Relaxed crystal structures

Mg2AsN3 (Cmc21), relaxed in r2SCANh:
{"group": "Cmc2_1", "cell": {"a": 9.912, "b": 5.733, "c": 5.014}, "sites": [["Mg", "8b", 0.1662, 0.163, 0], ["As", "4a", 0, 0.3337, 0.5014], ["N", "4a", 0, 0.3684, 0.8678], ["N", "8b", 0.1491, 0.1887, 0.415]]}

Mg16IrAs7N24 (Pm), relaxed in r2SCANh:
{"group": "Pm", "cell": {"a": 7.653, "b": 9.931, "c": 7.648, "beta": 97.73}, "sites": [["Ir", "1a", 0.4082, 0, 0.0819], ["As", "1a", 0.9202, 0, 0.5833], ["As", "1a", 0.3371, 0, 0.664], ["As", "1a", 0.8366, 0, 0.1677], ["As", "1b", 0.6673, 0.5, 0.8341], ["As", "1b", 0.1664, 0.5, 0.334], ["As", "1b", 0.583, 0.5, 0.4175], ["As", "1b", 0.0834, 0.5, 0.9166], ["N", "1a", 0.6273, 0, 0.256], ["N", "1a", 0.1218, 0, 0.748], ["N", "1a", 0.5076, 0, 0.86], ["N", "1a", 1.0026, 0, 0.3688], ["N", "1b", 0.8681, 0.5, 0.9985], ["N", "1b", 0.3675, 0.5, 0.4987], ["N", "1b", 0.7476, 0.5, 0.6183], ["N", "1b", 0.2475, 0.5, 0.118], ["Mg", "2c", 0.0754, 0.1678, 0.9112], ["Mg", "2c", 0.5848, 0.1656, 0.4196], ["Mg", "2c", 0.1655, 0.1689, 0.3368], ["Mg", "2c", 0.6715, 0.1665, 0.8326], ["Mg", "2c", 0.3326, 0.3338, 0.6689], ["Mg", "2c", 0.8314, 0.3337, 0.1684], ["Mg", "2c", 0.4186, 0.3372, 0.0825], ["Mg", "2c", 0.9181, 0.3356, 0.581], ["N", "2c", 0.2892, 0.158, 0.1145], ["N", "2c", 0.8065, 0.1496, 0.6153], ["N", "2c", 0.3646, 0.15, 0.5494], ["N", "2c", 0.8648, 0.1494, 0.0519], ["N", "2c", 0.5519, 0.351, 0.8642], ["N", "2c", 0.0495, 0.3523, 0.3639], ["N", "2c", 0.6132, 0.3511, 0.3019], ["N", "2c", 0.1131, 0.3522, 0.7995]]}

Mg16ReAs7N24 (Pm), relaxed in r2SCANh:
{"group": "Pm", "cell": {"a": 7.666, "b": 9.931, "c": 7.633, "beta": 97.88}, "sites": [["Re", "1a", 0.3975, 0, 0.0887], ["As", "1a", 0.9211, 0, 0.5831], ["As", "1a", 0.3388, 0, 0.6656], ["As", "1a", 0.8359, 0, 0.1669], ["As", "1b", 0.6675, 0.5, 0.834], ["As", "1b", 0.1659, 0.5, 0.3347], ["As", "1b", 0.5823, 0.5, 0.4174], ["As", "1b", 0.0838, 0.5, 0.9174], ["N", "1a", 0.6247, 0, 0.2515], ["N", "1a", 0.1219, 0, 0.7484], ["N", "1a", 0.505, 0, 0.8645], ["N", "1a", 1.0035, 0, 0.3687], ["N", "1b", 0.8686, 0.5, 0.9984], ["N", "1b", 0.3675, 0.5, 0.4991], ["N", "1b", 0.7477, 0.5, 0.6182], ["N", "1b", 0.2474, 0.5, 0.119], ["Mg", "2c", 0.0717, 0.1679, 0.9084], ["Mg", "2c", 0.5856, 0.1639, 0.4206], ["Mg", "2c", 0.1626, 0.1692, 0.3368], ["Mg", "2c", 0.6697, 0.1643, 0.8336], ["Mg", "2c", 0.3331, 0.3335, 0.6683], ["Mg", "2c", 0.8304, 0.3337, 0.168], ["Mg", "2c", 0.4185, 0.3386, 0.0812], ["Mg", "2c", 0.918, 0.3357, 0.5816], ["N", "2c", 0.2906, 0.1585, 0.1143], ["N", "2c", 0.8076, 0.1497, 0.6166], ["N", "2c", 0.3644, 0.1501, 0.5486], ["N", "2c", 0.8661, 0.1499, 0.0521], ["N", "2c", 0.5526, 0.351, 0.8643], ["N", "2c", 0.0488, 0.3527, 0.3645], ["N", "2c", 0.612, 0.3507, 0.3019], ["N", "2c", 0.1149, 0.3521, 0.8005]]}

Mg16TcAs7N24 (Pm), relaxed in r2SCANh:
{"group": "Pm", "cell": {"a": 7.65, "b": 9.939, "c": 7.628, "beta": 97.77}, "sites": [["Tc", "1a", 0.3984, 0, 0.0869], ["As", "1a", 0.9203, 0, 0.584], ["As", "1a", 0.3377, 0, 0.6642], ["As", "1a", 0.8334, 0, 0.1687], ["As", "1b", 0.6679, 0.5, 0.8333], ["As", "1b", 0.1664, 0.5, 0.3343], ["As", "1b", 0.5829, 0.5, 0.4174], ["As", "1b", 0.0842, 0.5, 0.9173], ["N", "1a", 0.6231, 0, 0.2542], ["N", "1a", 0.1214, 0, 0.749], ["N", "1a", 0.5029, 0, 0.8614], ["N", "1a", 0.0022, 0, 0.3691], ["N", "1b", 0.8686, 0.5, 0.9984], ["N", "1b", 0.3676, 0.5, 0.4992], ["N", "1b", 0.7486, 0.5, 0.6177], ["N", "1b", 0.2482, 0.5, 0.1186], ["Mg", "2c", 0.0719, 0.1676, 0.9092], ["Mg", "2c", 0.5852, 0.1645, 0.4206], ["Mg", "2c", 0.1617, 0.1687, 0.3345], ["Mg", "2c", 0.6688, 0.1641, 0.8344], ["Mg", "2c", 0.3329, 0.3331, 0.6675], ["Mg", "2c", 0.8306, 0.3339, 0.168], ["Mg", "2c", 0.4199, 0.3387, 0.0808], ["Mg", "2c", 0.9181, 0.3353, 0.5816], ["N", "2c", 0.2945, 0.1582, 0.1131], ["N", "2c", 0.807, 0.1497, 0.6173], ["N", "2c", 0.3625, 0.15, 0.5466], ["N", "2c", 0.8653, 0.1494, 0.0534], ["N", "2c", 0.5528, 0.351, 0.8632], ["N", "2c", 0.0492, 0.3526, 0.3638], ["N", "2c", 0.6125, 0.3509, 0.3019], ["N", "2c", 0.1147, 0.3519, 0.8008]]}

Mg15SnAs8N24 (P1), relaxed in r2SCANh:
{"group": "P1", "cell": {"a": 7.668, "b": 9.93, "c": 7.699, "alpha": 89.11, "beta": 97.43, "gamma": 90.31}, "sites": [["Sn", "1a", 0.0865, 0.1554, 0.9203], ["As", "1a", 0.4185, -0.0006, 0.0847], ["As", "1a", 0.9155, -0.0118, 0.5699], ["As", "1a", 0.3354, -0.0102, 0.6593], ["As", "1a", 0.8308, 0, 0.1596], ["As", "1a", 0.6658, 0.5013, 0.8346], ["As", "1a", 0.1688, 0.501, 0.3373], ["As", "1a", 0.5849, 0.5011, 0.4205], ["As", "1a", 0.0814, 0.5026, 0.9248], ["N", "1a", 0.6194, -0.0026, 0.2432], ["N", "1a", 0.1187, -0.0642, 0.6917], ["N", "1a", 0.492, -0.0012, 0.8672], ["N", "1a", 0.9949, -0.0007, 0.3528], ["N", "1a", 0.8654, 0.502, 1.0021], ["N", "1a", 0.3681, 0.5, 0.5011], ["N", "1a", 0.7494, 0.5017, 0.6204], ["N", "1a", 0.2481, 0.4983, 0.1212], ["Mg", "1a", 0.0823, 0.8337, 0.9184], ["Mg", "1a", 0.5766, 0.1608, 0.4138], ["Mg", "1a", 0.5884, 0.8281, 0.4073], ["Mg", "1a", 0.1703, 0.1674, 0.3447], ["Mg", "1a", 0.1764, 0.8356, 0.3408], ["Mg", "1a", 0.6612, 0.1656, 0.8235], ["Mg", "1a", 0.6624, 0.834, 0.8183], ["Mg", "1a", 0.3297, 0.3329, 0.6729], ["Mg", "1a", 0.3332, 0.6678, 0.6683], ["Mg", "1a", 0.8324, 0.3388, 0.1777], ["Mg", "1a", 0.8324, 0.6696, 0.1669], ["Mg", "1a", 0.4299, 0.3387, 0.0916], ["Mg", "1a", 0.4159, 0.6671, 0.0789], ["Mg", "1a", 0.9118, 0.3319, 0.581], ["Mg", "1a", 0.9261, 0.6681, 0.586], ["N", "1a", 0.3214, 0.1541, 0.1413], ["N", "1a", 0.2985, 0.8523, 0.1144], ["N", "1a", 0.8051, 0.1402, 0.6084], ["N", "1a", 0.7922, 0.8441, 0.6004], ["N", "1a", 0.3621, 0.1477, 0.5588], ["N", "1a", 0.389, 0.8476, 0.5456], ["N", "1a", 0.8492, 0.1592, 0.0532], ["N", "1a", 0.8565, 0.8551, 0.0385], ["N", "1a", 0.5491, 0.3516, 0.8638], ["N", "1a", 0.5497, 0.6485, 0.8632], ["N", "1a", 0.0526, 0.3516, 0.3692], ["N", "1a", 0.0533, 0.6501, 0.363], ["N", "1a", 0.6182, 0.3515, 0.312], ["N", "1a", 0.6115, 0.6454, 0.2935], ["N", "1a", 0.1065, 0.3543, 0.8065], ["N", "1a", 0.1166, 0.6482, 0.8063]]}

SrMg15As8N24 (P1), no spin, relaxed in r2SCANh:
{"group": "P1", "cell": {"a": 7.682, "b": 10.011, "c": 7.665, "alpha": 90.12, "beta": 98.04, "gamma": 89.91}, "sites": [["Sr", "1a", 0.0709, 0.1718, 0.9128], ["As", "1a", 0.4221, -0.0043, 0.0937], ["As", "1a", 0.9156, -0.0052, 0.5793], ["As", "1a", 0.3341, -0.0079, 0.6686], ["As", "1a", 0.8252, -0.0019, 0.171], ["As", "1a", 0.6681, 0.5029, 0.8324], ["As", "1a", 0.1675, 0.4991, 0.3274], ["As", "1a", 0.584, 0.5035, 0.4173], ["As", "1a", 0.0853, 0.5081, 0.9089], ["N", "1a", 0.6186, -0.0157, 0.259], ["N", "1a", 0.1183, -0.0217, 0.7345], ["N", "1a", 0.4939, -0.006, 0.873], ["N", "1a", 0.998, -0.0006, 0.3656], ["N", "1a", 0.8711, 0.5002, 0.9947], ["N", "1a", 0.3681, 0.5023, 0.4936], ["N", "1a", 0.7472, 0.5062, 0.6175], ["N", "1a", 0.2501, 0.498, 0.1121], ["Mg", "1a", 0.0809, 0.8348, 0.9218], ["Mg", "1a", 0.5761, 0.1612, 0.4112], ["Mg", "1a", 0.5821, 0.826, 0.4209], ["Mg", "1a", 0.1762, 0.1641, 0.3467], ["Mg", "1a", 0.1672, 0.8324, 0.3322], ["Mg", "1a", 0.6478, 0.1641, 0.8247], ["Mg", "1a", 0.6691, 0.8339, 0.8305], ["Mg", "1a", 0.3359, 0.3409, 0.6643], ["Mg", "1a", 0.331, 0.6666, 0.6678], ["Mg", "1a", 0.8279, 0.3367, 0.1681], ["Mg", "1a", 0.8305, 0.6673, 0.1646], ["Mg", "1a", 0.4332, 0.336, 0.0907], ["Mg", "1a", 0.4151, 0.6678, 0.0776], ["Mg", "1a", 0.9081, 0.3388, 0.5637], ["Mg", "1a", 0.9229, 0.6677, 0.5825], ["N", "1a", 0.3311, 0.1501, 0.1449], ["N", "1a", 0.2971, 0.8523, 0.1159], ["N", "1a", 0.8069, 0.1467, 0.6172], ["N", "1a", 0.7987, 0.8488, 0.6107], ["N", "1a", 0.3684, 0.1472, 0.5682], ["N", "1a", 0.3678, 0.8479, 0.5484], ["N", "1a", 0.8198, 0.1502, 0.063], ["N", "1a", 0.8633, 0.8538, 0.0502], ["N", "1a", 0.552, 0.3556, 0.8629], ["N", "1a", 0.5526, 0.6505, 0.8632], ["N", "1a", 0.0551, 0.3488, 0.3523], ["N", "1a", 0.0509, 0.6465, 0.36], ["N", "1a", 0.6227, 0.3525, 0.3133], ["N", "1a", 0.612, 0.6472, 0.2952], ["N", "1a", 0.1125, 0.3762, 0.7694], ["N", "1a", 0.1157, 0.6593, 0.8049]]}

Mg12TcAs5N18 (Cm), relaxed in r2SCANh:
{"group": "Cm", "cell": {"a": 11.607, "b": 9.944, "c": 7.632, "beta": 101.13}, "sites": [["Tc", "2a", 0.2647, 0, 0.0452], ["As", "2a", 0.6113, 0, 0.7211], ["As", "2a", 0.9466, 0, 0.3893], ["As", "2a", 0.2251, 0, 0.4475], ["As", "2a", 0.5566, 0, 0.1093], ["As", "2a", 0.8874, 0, 0.7772], ["N", "2a", 0.4155, 0, 0.9563], ["N", "2a", 0.7454, 0, 0.6222], ["N", "2a", 0.0804, 0, 0.2915], ["N", "2a", 0.335, 0, 0.3048], ["N", "2a", 0.6675, 0, 0.9628], ["N", "2a", 0.9983, 0, 0.6324], ["Mg", "4b", 0.0473, 0.1681, 0.114], ["Mg", "4b", 0.3882, 0.1636, 0.7753], ["Mg", "4b", 0.7233, 0.1671, 0.443], ["Mg", "4b", 0.1074, 0.1688, 0.7177], ["Mg", "4b", 0.4475, 0.1626, 0.3889], ["Mg", "4b", 0.7776, 0.1614, 0.0593], ["N", "4b", 0.1951, 0.1575, 0.9832], ["N", "4b", 0.5338, 0.1478, 0.6518], ["N", "4b", 0.871, 0.1497, 0.3195], ["N", "4b", 0.2409, 0.1495, 0.5735], ["N", "4b", 0.5798, 0.1487, 0.2366], ["N", "4b", 0.907, 0.1494, 0.9021]]}

BiMg16As7N24 (Pm), relaxed in r2SCANh:
{"group": "Pm", "cell": {"a": 7.68, "b": 9.976, "c": 7.682, "beta": 97}, "sites": [["Bi", "1a", 0.412, 0, 0.0849], ["As", "1a", 0.9254, 0, 0.5849], ["As", "1a", 0.3381, 0, 0.6559], ["As", "1a", 0.8397, 0, 0.1739], ["As", "1b", 0.6676, 0.5, 0.8326], ["As", "1b", 0.166, 0.5, 0.3323], ["As", "1b", 0.583, 0.5, 0.4176], ["As", "1b", 0.083, 0.5, 0.9151], ["N", "1a", 0.6373, 0, 0.276], ["N", "1a", 0.1254, 0, 0.748], ["N", "1a", 0.5109, 0, 0.8409], ["N", "1a", 0.0081, 0, 0.369], ["N", "1b", 0.8664, 0.5, 0.9969], ["N", "1b", 0.3658, 0.5, 0.4969], ["N", "1b", 0.7468, 0.5, 0.6163], ["N", "1b", 0.246, 0.5, 0.1155], ["Mg", "2c", 0.072, 0.1709, 0.911], ["Mg", "2c", 0.593, 0.1698, 0.429], ["Mg", "2c", 0.166, 0.1727, 0.3345], ["Mg", "2c", 0.6739, 0.1672, 0.8321], ["Mg", "2c", 0.3327, 0.3336, 0.6689], ["Mg", "2c", 0.8325, 0.3347, 0.1694], ["Mg", "2c", 0.4204, 0.3401, 0.0833], ["Mg", "2c", 0.9207, 0.3374, 0.5815], ["N", "2c", 0.2792, 0.1725, 0.1091], ["N", "2c", 0.8134, 0.1502, 0.6186], ["N", "2c", 0.3633, 0.1508, 0.5434], ["N", "2c", 0.8582, 0.1484, 0.0542], ["N", "2c", 0.552, 0.3513, 0.8616], ["N", "2c", 0.0478, 0.3537, 0.3625], ["N", "2c", 0.6139, 0.3518, 0.3022], ["N", "2c", 0.1107, 0.3536, 0.7964]]}

Mg16TcAs7N24 (P1), relaxed in r2SCANh:
{"group": "P1", "cell": {"a": 7.664, "b": 9.928, "c": 7.646, "alpha": 90.25, "beta": 97.14, "gamma": 90}, "sites": [["Tc", "1a", 0.0822, 0.1666, 0.9171], ["Mg", "1a", 0.4231, 0.9941, 0.0777], ["As", "1a", 0.9185, -0.0001, 0.5817], ["As", "1a", 0.3525, 0.002, 0.6639], ["As", "1a", 0.836, -0.0045, 0.1779], ["As", "1a", 0.666, 0.4999, 0.8336], ["As", "1a", 0.1655, 0.5003, 0.3354], ["As", "1a", 0.5834, 0.5, 0.4181], ["As", "1a", 0.0819, 0.5012, 0.9235], ["N", "1a", 0.6368, 0.0134, 0.2617], ["N", "1a", 0.1214, 0.0096, 0.7542], ["N", "1a", 0.5137, 0.0059, 0.8448], ["N", "1a", 1.0093, 0.0013, 0.3698], ["N", "1a", 0.8663, 0.4969, 0.9997], ["N", "1a", 0.3663, 0.4997, 0.499], ["N", "1a", 0.7473, 0.4977, 0.6182], ["N", "1a", 0.2472, 0.4962, 0.1174], ["Mg", "1a", 0.0944, 0.8281, 0.9342], ["Mg", "1a", 0.5957, 0.1663, 0.4276], ["Mg", "1a", 0.5684, 0.8394, 0.4002], ["Mg", "1a", 0.1676, 0.1668, 0.3342], ["Mg", "1a", 0.1704, 0.8287, 0.3323], ["Mg", "1a", 0.6697, 0.1661, 0.8312], ["Mg", "1a", 0.669, 0.8382, 0.8297], ["Mg", "1a", 0.3361, 0.3311, 0.6636], ["Mg", "1a", 0.3344, 0.6675, 0.6724], ["Mg", "1a", 0.8334, 0.3358, 0.1726], ["Mg", "1a", 0.8315, 0.6674, 0.1687], ["Mg", "1a", 0.4232, 0.3386, 0.0841], ["Mg", "1a", 0.4198, 0.6665, 0.087], ["Mg", "1a", 0.9165, 0.3365, 0.578], ["Mg", "1a", 0.9131, 0.6663, 0.5794], ["N", "1a", 0.2623, 0.1686, 0.0863], ["N", "1a", 0.2959, 0.8332, 0.1249], ["N", "1a", 0.8148, 0.1531, 0.6229], ["N", "1a", 0.8031, 0.8519, 0.6079], ["N", "1a", 0.3643, 0.1506, 0.538], ["N", "1a", 0.3568, 0.8486, 0.5516], ["N", "1a", 0.8776, 0.1493, 0.0454], ["N", "1a", 0.8623, 0.8517, 0.0509], ["N", "1a", 0.5501, 0.3505, 0.8632], ["N", "1a", 0.5537, 0.6488, 0.8645], ["N", "1a", 0.051, 0.3507, 0.3652], ["N", "1a", 0.0453, 0.6452, 0.364], ["N", "1a", 0.6128, 0.3492, 0.3025], ["N", "1a", 0.617, 0.6464, 0.3035], ["N", "1a", 0.1068, 0.3437, 0.803], ["N", "1a", 0.109, 0.6409, 0.7949]]}
